Relaxed surfaces of Rh3PdBe3 (I4mm)

Miller indices refer to the conventional cell with roughly a = 2.8 Å, c = 20.4 Å. A slab's termination, or an adsorbate's site, needn't be the most stable one. Unless it was free, the lattice is the bulk crystal's, which may come from another functional.

A (001) slab (3 Be, 1 Pd and 3 Rh atoms), relaxed in RPBE with the first 4 atoms held:
7
Lattice="2.8008 0 0 0 2.8008 0 0 0 22.6829" pbc="T T F"
Rh 0 0 5.964
Be 1.4 1.4 7.293
Rh 0 0 8.679
Be 1.4 1.4 10.064
Rh 0 0 11.439
Be 1.4 1.4 12.795
Pd 0 0 14.208

A (001) slab with N added as an adsorbate (12 Be, 1 N, 4 Pd and 12 Rh atoms), relaxed in RPBE with the first 16 atoms held:
29
Lattice="5.6016 0 0 0 5.6016 0 0 0 22.6829" pbc="T T F"
Pd 0 0 5.965
Pd 2.801 0 5.965
Pd 0 2.801 5.965
Pd 2.801 2.801 5.965
Be 1.4 1.4 7.379
Be 4.201 1.4 7.379
Be 1.4 4.201 7.379
Be 4.201 4.201 7.379
Rh 0 0 8.733
Rh 2.801 0 8.733
Rh 0 2.801 8.733
Rh 2.801 2.801 8.733
Be 1.4 1.4 10.119
Be 4.201 1.4 10.119
Be 1.4 4.201 10.119
Be 4.201 4.201 10.119
Rh 2.802 2.802 11.491
Rh 5.6 2.802 11.491
Rh 2.802 5.6 11.491
Rh 5.6 5.6 11.491
Be 1.4 1.4 12.787
Be 4.201 4.201 12.85
Be 4.201 1.4 12.887
Be 1.4 4.201 12.887
Rh 0.017 0.017 14.247
Rh 2.784 0.017 14.247
Rh 0.017 2.784 14.247
Rh 2.784 2.784 14.247
N 4.201 4.201 14.741

A (001) slab with O added as an adsorbate (12 Be, 1 O, 4 Pd and 12 Rh atoms), relaxed in RPBE with the first 16 atoms held:
29
Lattice="5.6016 0 0 0 5.6016 0 0 0 22.6829" pbc="T T F"
Pd 0 0 5.965
Pd 2.801 0 5.965
Pd 0 2.801 5.965
Pd 2.801 2.801 5.965
Be 1.4 1.4 7.379
Be 4.201 1.4 7.379
Be 1.4 4.201 7.379
Be 4.201 4.201 7.379
Rh 0 0 8.733
Rh 2.801 0 8.733
Rh 0 2.801 8.733
Rh 2.801 2.801 8.733
Be 1.4 1.4 10.119
Be 4.201 1.4 10.119
Be 1.4 4.201 10.119
Be 4.201 4.201 10.119
Rh 2.806 2.806 11.492
Rh 5.596 2.806 11.492
Rh 2.806 5.596 11.492
Rh 5.596 5.596 11.492
Be 1.4 1.4 12.775
Be 4.201 1.4 12.882
Be 1.4 4.201 12.882
Be 4.201 4.201 12.913
Rh 0.046 0.046 14.238
Rh 2.755 0.046 14.238
Rh 0.046 2.755 14.238
Rh 2.755 2.755 14.238
O 4.201 4.201 14.861
